Relaxed point defects in Pd10LuTi4Ni8Sc (P4mm)

Each is one defect in a periodic cell, named by the atoms that it adds and removes. Nearby atoms may have rearranged, and its site needn't be the most stable one. Unless it was free, the lattice is the bulk crystal's, which may come from another functional.

One Ti vacancy (Lu5Ni40Pd50Sc5Ti19), relaxed in r2SCAN:
119
Lattice="3.832 -7.6641 0 15.3281 -11.4961 0 7.6641 -19.1602 22.4563" pbc="T T T"
Pd 11.496 -13.412 0.012
Pd 15.326 -13.411 0.012
Pd 9.582 -11.495 0.012
Pd 13.413 -11.494 0.01
Pd 7.665 -9.582 0.013
Pd 11.495 -9.578 0.013
Pd 5.747 -7.666 0.01
Pd 9.578 -7.666 0.012
Pd 3.834 -5.749 0.012
Pd 1.916 -3.832 0.011
Pd 17.241 -17.241 2.172
Lu 15.326 -15.312 2.162
Pd 13.409 -13.415 2.171
Lu 7.666 -11.512 2.162
Lu 11.512 -11.495 2.162
Pd 5.751 -9.583 2.172
Pd 9.58 -9.58 2.172
Lu 3.832 -7.664 2.155
Lu 7.649 -7.666 2.162
Pd 5.751 -5.745 2.171
Pd 19.165 -21.065 4.348
Pd 17.254 -19.163 4.348
Pd 15.329 -17.252 4.338
Pd 13.421 -15.327 4.338
Pd 11.496 -13.412 4.334
Pd 5.748 -11.496 4.335
Pd 9.572 -11.497 4.338
Pd 7.663 -9.572 4.337
Pd 5.738 -7.661 4.347
Pd 3.827 -5.76 4.349
Ti 15.314 -19.197 6.217
Ti 11.512 -15.291 6.217
Ti 15.366 -15.342 6.217
Ti 7.627 -11.482 6.217
Pd 17.254 -21.073 6.321
Pd 17.246 -17.253 6.322
Pd 13.412 -17.244 6.317
Pd 9.571 -13.415 6.321
Pd 5.746 -9.57 6.322
Ni 15.328 -21.076 8.064
Ni 19.161 -21.12 8.053
Ni 13.421 -19.154 8.061
Ni 17.199 -19.161 8.052
Ni 11.503 -17.254 8.062
Ni 15.321 -17.234 8.062
Ni 9.625 -15.327 8.052
Ni 13.403 -15.334 8.061
Ni 7.663 -13.367 8.053
Ni 5.748 -11.495 8.064
Ti 19.156 -22.961 9.632
Ti 15.359 -19.156 9.632
Ti 7.664 -15.328 9.626
Ti 11.465 -15.333 9.632
Ti 7.668 -11.528 9.632
Ni 21.081 -24.914 9.673
Ni 17.249 -21.071 9.674
Ni 9.575 -17.239 9.674
Ni 13.412 -17.244 9.68
Ni 9.575 -13.418 9.674
Ni 21.085 -26.825 11.316
Ni 19.162 -24.906 11.307
Ni 17.242 -22.99 11.307
Ni 15.328 -21.076 11.308
Ni 13.414 -19.162 11.307
Ni 7.664 -17.235 11.316
Ni 11.495 -17.246 11.307
Ni 9.571 -15.328 11.317
Ni 7.664 -13.422 11.317
Ni 5.748 -11.496 11.307
Ni 17.245 -24.908 12.939
Ni 13.414 -21.075 12.946
Ni 17.243 -21.077 12.945
Ni 9.581 -17.246 12.945
Ni 5.747 -13.41 12.945
Ti 19.159 -26.822 12.951
Ti 15.329 -22.994 12.951
Ti 19.158 -22.993 12.951
Ti 11.498 -19.159 12.951
Ti 7.664 -15.328 12.962
Ni 21.074 -26.824 14.573
Ni 15.33 -24.909 14.57
Ni 19.159 -24.908 14.571
Ni 13.415 -22.993 14.572
Ni 17.244 -22.994 14.571
Ni 11.496 -21.074 14.572
Ni 15.329 -21.076 14.571
Ni 9.58 -19.16 14.571
Ni 13.413 -19.159 14.571
Ni 7.664 -17.247 14.572
Pd 21.076 -28.741 16.312
Pd 17.244 -24.908 16.313
Pd 9.579 -21.076 16.312
Pd 13.412 -21.076 16.312
Pd 9.581 -17.245 16.312
Ti 22.992 -30.657 16.416
Ti 19.159 -26.825 16.415
Ti 11.495 -22.992 16.414
Ti 15.328 -22.992 16.415
Ti 11.496 -19.16 16.415
Pd 22.992 -32.572 18.299
Pd 21.076 -30.656 18.3
Pd 19.16 -28.74 18.299
Pd 17.244 -26.824 18.3
Pd 21.076 -26.825 18.299
Pd 15.328 -24.908 18.299
Pd 13.412 -22.993 18.299
Pd 11.496 -21.077 18.298
Pd 9.58 -19.16 18.3
Pd 7.664 -17.244 18.298
Pd 21.075 -32.573 20.38
Pd 17.244 -28.741 20.38
Pd 21.076 -28.739 20.38
Pd 13.413 -24.908 20.38
Pd 9.58 -21.078 20.38
Sc 19.16 -30.655 20.461
Sc 22.992 -30.656 20.46
Sc 15.327 -26.826 20.461
Sc 19.158 -26.824 20.461
Sc 11.497 -22.993 20.461
